Relaxed crystal structures

Sc2O3 (R-3c), relaxed in HSE06:
{"group": "R-3c", "cell": {"a": 5.324, "c": 14.213}, "sites": [["Sc", "12c", 0, 0, 0.3557], ["O", "18e", 0.2988, 0, 0.25]]}

Lu2O3 (R-3c), relaxed in HSE06:
{"group": "R-3c", "cell": {"a": 5.648, "c": 14.901}, "sites": [["Lu", "12c", 0, 0, 0.3571], ["O", "18e", 0.2944, 0, 0.25]]}

Nd2O3 (P-3m1), relaxed in HSE06:
{"group": "P-3m1", "cell": {"a": 3.84, "c": 6.033}, "sites": [["Nd", "2d", "1/3", "2/3", 0.2486], ["O", "2d", "1/3", "2/3", 0.6454], ["O", "1a", 0, 0, 0]]}

Sc2O3 (Pbcn), relaxed in HSE06:
{"group": "Pbcn", "cell": {"a": 7.725, "b": 5.325, "c": 5.47}, "sites": [["Sc", "8d", 0.1126, 0.7523, 0.029], ["O", "8d", 0.8486, 0.6077, 0.102], ["O", "4c", 0, 0.0453, 0.25]]}

Sc2O3 (Pna21), relaxed in HSE06:
{"group": "Pna2_1", "cell": {"a": 5.396, "b": 9.173, "c": 9.935}, "sites": [["Sc", "4a", 0.6865, 0.8392, 0], ["Sc", "4a", 0.192, 0.3464, 0.7743], ["Sc", "4a", 0.8026, 0.6427, 0.6927], ["Sc", "4a", 0.6819, 0.4663, 0.9914], ["O", "4a", 0.3428, 0.8396, 0.8922], ["O", "4a", 0.0199, 0.4836, 0.6237], ["O", "4a", 0.4579, 0.6751, 0.6344], ["O", "4a", 0.514, 0.6725, 0.1193], ["O", "4a", 0.8477, 0.3341, 0.8598], ["O", "4a", 0.3452, 0.4919, 0.9017]]}
